Relaxed surfaces of GeFe3 (I4/mmm)

Miller indices refer to the conventional cell with roughly a = 3.7 Å, c = 7.2 Å. A slab's termination, or an adsorbate's site, needn't be the most stable one. Unless it was free, the lattice is the bulk crystal's, which may come from another functional.

A (114) slab (54 Fe and 18 Ge atoms, net moment 140.5 μB), relaxed in r2SCAN+rVV10:
72
Lattice="5.3654 0 0 0 12.64 0 0 0 26.8996" pbc="T T F"
Ge 0 0.276 7.03
Fe 2.683 0.095 7.214
Fe 1.347 2.172 8.003
Fe 4.018 2.172 8.003
Fe 1.304 8.434 8.026
Fe 4.061 8.434 8.026
Ge 0 4.265 8.268
Ge 2.683 10.488 8.314
Fe 0 10.609 8.396
Fe 2.683 4.229 8.512
Fe 1.327 6.238 9.129
Fe 4.038 6.238 9.129
Fe 1.349 12.561 9.196
Fe 4.017 12.561 9.196
Fe 0 1.889 10.078
Ge 2.683 1.868 10.12
Ge 0 8.157 10.123
Fe 2.683 8.179 10.053
Fe 1.322 3.9 10.519
Fe 4.043 3.9 10.519
Fe 1.353 10.212 10.484
Fe 4.013 10.212 10.484
Fe 0 5.835 11.291
Ge 2.683 5.838 11.276
Ge 0 12.16 11.293
Fe 2.683 12.152 11.294
Fe 1.335 1.458 12.182
Fe 4.03 1.458 12.182
Fe 1.349 7.772 12.181
Fe 4.017 7.772 12.181
Ge 0 3.528 12.61
Fe 2.683 3.51 12.591
Fe 0 9.831 12.577
Ge 2.683 9.848 12.603
Fe 1.342 5.551 13.45
Fe 4.023 5.551 13.45
Fe 1.342 11.871 13.45
Fe 4.024 11.871 13.45
Fe 0 1.272 14.322
Ge 2.683 1.255 14.297
Ge 0 7.575 14.29
Fe 2.683 7.593 14.308
Fe 1.349 3.331 14.718
Fe 4.017 3.331 14.718
Fe 1.335 9.645 14.717
Fe 4.03 9.645 14.717
Fe 0 5.268 15.609
Ge 2.683 5.265 15.623
Ge 0 11.583 15.606
Fe 2.683 11.591 15.606
Fe 1.353 0.891 16.415
Fe 4.013 0.891 16.415
Fe 1.322 7.203 16.381
Fe 4.043 7.203 16.381
Ge 0 2.946 16.777
Fe 2.683 2.924 16.846
Fe 0 9.214 16.821
Ge 2.683 9.235 16.78
Fe 1.349 11.182 17.703
Fe 4.017 11.182 17.703
Fe 1.327 4.865 17.771
Fe 4.038 4.865 17.771
Fe 2.683 6.874 18.388
Fe 0 0.494 18.504
Ge 2.683 0.615 18.585
Ge 0 6.838 18.631
Fe 1.304 2.669 18.873
Fe 4.061 2.669 18.873
Fe 1.347 8.931 18.897
Fe 4.018 8.931 18.897
Fe 2.683 11.008 19.686
Ge 0 10.827 19.87
